Relaxed point defects in Nb2Zr3Ge3 (P63/mcm)

Each is one defect in a periodic cell, named by the atoms that it adds and removes. Nearby atoms may have rearranged, and its site needn't be the most stable one. Unless it was free, the lattice is the bulk crystal's, which may come from another functional.

One interstitial He atom (Ge6HeNb4Zr6), relaxed in r2SCAN with the lattice free:
17
Lattice="0 0 5.481 3.9885 6.908 0 -3.9883 6.9078 -0.0001" pbc="T T T"
Zr -1.015 1.77 1.262
Ge -2.42 4.204 1.263
Zr -1.918 6.897 1.263
Ge 0.892 6.897 1.262
Ge -2.42 9.589 1.262
Zr -1.015 12.023 1.263
Nb 0.013 4.594 2.632
Nb 0.013 9.199 2.632
Ge -1.521 2.647 4.003
Zr -2.905 5.042 4.003
He -3.975 6.897 4.003
Ge -0.906 6.897 4.003
Zr 1.86 6.897 4.003
Zr -2.904 8.751 4.003
Ge -1.521 11.147 4.003
Nb 0.013 4.594 5.374
Nb 0.013 9.199 5.374
